Crystal record: FrSbN2 (Fd-3m)

This crystal was derived from FrVN2 (Fd-3m; itself a constructed crystal) by replacing V by Sb.

How was it computed?
Structure relaxed by r2SCAN in our DFT code. Relaxed separately: the hybrid HSE06 (our DFT code) and PBEsol (our DFT code).

Computing times, on virtual CPUs of a shared AMD EPYC server
Method | k-points | One run
r2SCAN (our DFT code) | 6×6×6 | 26 s on 1 CPU
r2SCAN (VASP) | 6×6×6 | not given
PBEsol (our DFT code) | 6×6×6 | 21 s on 1 CPU
r2SCAN+SOC (our DFT code) | 6×6×6 | 83 s on 2 CPUs
SCAN+rVV10 (VASP) | 6×6×6 | not given
PBE0-1/3 (our DFT code) | 3×3×3 | 64 s on 1 CPU
HSE06 (our DFT code) | 3×3×3 | 57 s on 1 CPU
One run is the wall time to compute the 8-atom cell from scratch, at fixed geometry with those k-points, plus any analysis of its bands, orbitals and charges, which differs between methods. Semilocal runs correct the energies, forces and stresses of PBE0-1/3 (our DFT code) and HSE06 (our DFT code) for a coarse k-mesh, and a single run's time leaves them out.

Spin-orbit coupling is left out of the properties listed below, though the crystal holds Sb. The HSE06 k-mesh is coarse, which can put its gap about 0.1 eV off.

What does the calculation predict?
Property | Method and value
Band gap (eV) | r2SCAN gives 0.37, HSE06 gives 1.36, PBEsol gives 0.00
Formation energy (eV/atom) | r2SCAN gives 0.336, HSE06 gives 0.502, PBEsol gives 0.411
Volume per atom (Å³) | r2SCAN gives 22.09, HSE06 gives 21.85, PBEsol gives 22.10
Bulk modulus (GPa) | PBEsol gives 85
Harmonic-mean electron mass (m_e) | r2SCAN gives 0.117, HSE06 gives 0.153
Shear modulus (GPa) | PBEsol gives 36

In r2SCAN the gap is nearly direct; the valence edge is mainly N p; the conduction edge is mainly Sb s and N s. In VASP, r2SCAN gives a band gap of 0.28 eV. PBE0-1/3 typically makes a semiconductor's gap 1.1 eV too wide. The hybrid PBE0-1/3 in our DFT code disagrees on the band gap, giving 3.02 eV.

What is known of its stability?
At 0 K, r2SCAN finds it unstable, with imaginary vibration at the zone centre (down to 208i cm⁻¹). In r2SCAN it is unstable against its elements.

Where are the atoms?
The crystal is cubic, Fd-3m (No. 227, origin choice 1), with a = 8.907 Å. Its sites are N 16d (0.125, 0.125, 0.625); Sb 8b (0, 0, 1/2); Fr 8a (0, 0, 0).